Relaxed structures: AgCd2GaO4

In AgCd2GaO4, one O atom in 16 was replaced by N or Cl. All runs used one cell of 32 atoms, in which the atoms and the lattice relaxed.

AgCd2GaO4 (I-42m), relaxed in HSE06:
{"group": "I-42m", "cell": {"a": 5.155, "c": 9.003}, "sites": [["Ag", "2a", 0, 0, 0], ["Cd", "4d", 0, 0.5, 0.25], ["Ga", "2b", 0, 0, 0.5], ["O", "8i", 0.2071, 0.2071, 0.6189]]}

N substituting for O in AgCd2GaO4 (I-42m), 1 in 16, relaxed in r2SCAN:
32
Lattice="5.1494 -5.1494 -0.0352 -5.1588 -5.1588 0 5.1858 -0.027 -8.9229" pbc="T T T"
Ga 7.747 -7.747 -8.945
Ag 0.028 -5.187 -8.915
Ag 5.19 -5.19 -8.878
O 3.693 -6.698 -7.913
O 1.517 -3.671 -7.866
O 6.698 -3.693 -7.913
O 3.671 -1.517 -7.866
Cd 5.182 -7.765 -6.699
Cd 2.559 -5.212 -6.688
Cd 7.765 -5.182 -6.699
Cd 5.212 -2.559 -6.688
O 4.113 -4.113 -5.604
O 6.27 -6.27 -5.527
O 4.056 -9.215 -5.44
N 1.129 -6.287 -5.443
Ag 2.541 -7.7 -4.757
Ga 5.171 -5.171 -4.531
Ga 0.023 -5.182 -4.399
Ag 2.655 -2.655 -4.445
O 1.098 -9.208 -3.519
O 4.049 -6.257 -3.519
O -1.111 -6.219 -3.36
O 1.06 -4.048 -3.36
Cd 0.009 -7.748 -2.27
Cd 2.589 -5.168 -2.27
Cd -2.601 -5.13 -2.216
Cd -0.029 -2.558 -2.216
O 1.496 -6.655 -1.091
O 3.66 -3.66 -1.094
O 1.494 -1.494 -1.055
O -1.511 -3.648 -1.029
Ga 2.586 -2.586 -0.037

N substituting for O in AgCd2GaO4 (I-42m), 1 in 16, relaxed in PBEsol:
32
Lattice="5.0893 -5.0893 -0.0339 -5.1029 -5.1029 0 5.126 -0.0231 -9.0366" pbc="T T T"
Ag 0.024 -5.127 -8.958
Ag 5.131 -5.131 -8.909
O 3.654 -6.603 -8.03
O 6.603 -3.654 -8.03
O 1.487 -3.635 -7.975
O 3.635 -1.487 -7.975
Cd 5.118 -7.667 -6.786
Cd 2.519 -5.152 -6.766
Cd 7.667 -5.118 -6.786
Cd 5.152 -2.519 -6.766
O 4.054 -4.054 -5.669
O 6.215 -6.215 -5.587
O 3.999 -9.102 -5.521
N 1.118 -6.22 -5.519
Ag 2.513 -7.616 -4.871
Ga 5.112 -5.112 -4.58
Ga 0.022 -5.125 -4.46
Ag 2.635 -2.635 -4.484
O 1.1 -9.088 -3.569
O 3.985 -6.203 -3.569
O -1.117 -6.161 -3.415
O 1.058 -3.985 -3.415
Cd 0.007 -7.665 -2.304
Cd 2.562 -5.11 -2.304
Cd -2.576 -5.067 -2.244
Cd -0.036 -2.527 -2.244
O 1.454 -6.557 -1.099
O 3.637 -3.637 -1.102
O 1.456 -1.456 -1.067
O -1.473 -3.63 -1.031
Ga 2.554 -2.554 -0.055
Ga 2.528 -7.631 -0.035

N substituting for O in AgCd2GaO4 (I-42m), 1 in 16, relaxed in HSE06:
32
Lattice="5.1295 -5.1295 -0.033 -5.1393 -5.1393 0 5.1636 -0.0243 -9.0704" pbc="T T T"
Ag 0.028 -5.167 -9.053
Ag 5.163 -5.163 -9.055
Ga 2.59 -2.59 -9.058
O 3.669 -6.678 -8.025
O 1.521 -3.654 -7.985
O 6.678 -3.669 -8.025
O 3.654 -1.521 -7.985
Cd 5.161 -7.732 -6.817
Cd 2.559 -5.188 -6.794
Cd 7.732 -5.161 -6.817
Cd 5.188 -2.559 -6.794
O 4.092 -4.092 -5.681
O 6.23 -6.23 -5.634
O 4.044 -9.183 -5.541
N 1.123 -6.263 -5.538
Ag 2.524 -7.663 -4.824
Ga 5.146 -5.146 -4.602
Ga 0.018 -5.157 -4.472
Ag 2.625 -2.625 -4.52
O 1.088 -9.174 -3.567
O 4.035 -6.227 -3.567
O -1.096 -6.193 -3.411
O 1.054 -4.044 -3.411
Cd 0.007 -7.716 -2.297
Cd -2.589 -5.116 -2.257
Cd 2.576 -5.146 -2.297
Cd -0.023 -2.55 -2.257
O 1.502 -6.641 -1.114
O -1.515 -3.624 -1.07
O 3.64 -3.64 -1.113
O 1.495 -1.495 -1.081
Ga 2.575 -2.575 -0.029

Cl substituting for O in AgCd2GaO4 (I-42m), 1 in 16, relaxed in r2SCAN:
32
Lattice="5.2232 -5.2232 -0.0469 -5.2161 -5.2161 0 5.2621 -0.0459 -9.0513" pbc="T T T"
Ga 2.705 -7.921 -9.067
O 3.83 -6.861 -8.048
O 6.861 -3.83 -8.048
O 1.55 -3.688 -8.035
O 3.688 -1.55 -8.035
Cd 2.898 -5.137 -7.174
Cd 5.137 -2.898 -7.174
Cd 5.317 -7.877 -6.79
Cd 7.877 -5.317 -6.79
O 4.15 -9.366 -5.666
Cl 1.232 -6.448 -5.583
O 6.33 -6.33 -5.605
O 4.168 -4.168 -5.647
Ga 5.246 -5.246 -4.566
Ag 2.666 -2.666 -4.608
Ga -0.201 -5.015 -4.293
Ag 2.847 -8.063 -4.117
O 1.078 -9.391 -3.467
O 4.175 -6.294 -3.467
O -1.173 -6.257 -3.396
O 1.041 -4.043 -3.396
Cd -0.031 -7.844 -2.352
Cd 2.628 -5.185 -2.352
Cd -2.681 -5.227 -2.12
Cd 0.011 -2.536 -2.12
O 1.517 -6.733 -1.233
O 3.68 -3.68 -1.162
O -1.538 -3.678 -1.007
O 1.51 -1.51 -0.915
Ag 0.048 -5.264 -0.157
Ga 2.547 -7.763 -0.114
Ag 5.153 -5.153 -0.059

Cl substituting for O in AgCd2GaO4 (I-42m), 1 in 16, relaxed in PBEsol:
32
Lattice="5.1564 -5.1564 -0.0433 -5.1524 -5.1524 0 5.1926 -0.0402 -9.1815" pbc="T T T"
Ga 2.674 -7.827 -9.196
O 3.795 -6.771 -8.159
O 6.771 -3.795 -8.159
O 1.512 -3.659 -8.156
O 3.659 -1.512 -8.156
Cd 2.857 -5.074 -7.257
Cd 5.074 -2.857 -7.257
Cd 5.253 -7.788 -6.882
Cd 7.788 -5.253 -6.882
O 4.07 -9.223 -5.729
Cl 1.225 -6.377 -5.663
O 6.256 -6.256 -5.684
O 4.097 -4.097 -5.72
Ag 2.627 -2.627 -4.703
Ga 5.175 -5.175 -4.631
Ga -0.206 -4.947 -4.36
Ag 2.793 -7.945 -4.151
O 1.07 -9.261 -3.517
O -1.175 -6.204 -3.462
O 4.109 -6.222 -3.517
O 1.051 -3.977 -3.462
Cd -0.027 -7.736 -2.372
Cd 2.584 -5.125 -2.372
Cd -2.64 -5.163 -2.164
Cd 0.011 -2.513 -2.164
O 1.458 -6.61 -1.204
O 3.658 -3.658 -1.166
O -1.525 -3.627 -1.038
O 1.494 -1.494 -0.946
Ga 2.505 -7.658 -0.104
Ag 0.008 -5.16 -0.125
Ag 5.109 -5.109 -0.104

Cl substituting for O in AgCd2GaO4 (I-42m), 1 in 16, relaxed in HSE06:
32
Lattice="5.2073 -5.2073 -0.0484 -5.2075 -5.2075 0 5.2503 -0.0429 -9.1854" pbc="T T T"
Ag 5.191 -10.398 -9.229
O 3.799 -6.839 -8.165
O 6.839 -3.799 -8.165
O 1.555 -3.676 -8.139
O 3.676 -1.555 -8.139
Cd 2.884 -5.128 -7.252
Cd 5.128 -2.884 -7.252
Cd 5.289 -7.852 -6.904
Cd 7.852 -5.289 -6.904
O 4.145 -9.353 -5.748
Cl 1.218 -6.426 -5.67
O 6.302 -6.302 -5.711
O 4.162 -4.162 -5.741
Ag 2.649 -2.649 -4.662
Ga 5.231 -5.231 -4.636
Ga -0.204 -5.003 -4.352
Ag 2.824 -8.032 -4.234
O 1.065 -9.37 -3.52
O 4.162 -6.272 -3.52
O -1.16 -6.243 -3.435
O 1.035 -4.048 -3.435
Cd -0.028 -7.83 -2.37
Cd 2.623 -5.179 -2.37
Cd -2.676 -5.212 -2.166
Cd 0.004 -2.532 -2.166
O 1.517 -6.725 -1.239
O 3.67 -3.67 -1.174
O -1.541 -3.666 -1.041
O 1.513 -1.513 -0.969
Ag 0.046 -5.253 -0.159
Ga 2.545 -7.752 -0.109
Ga 2.645 -2.645 -0.027
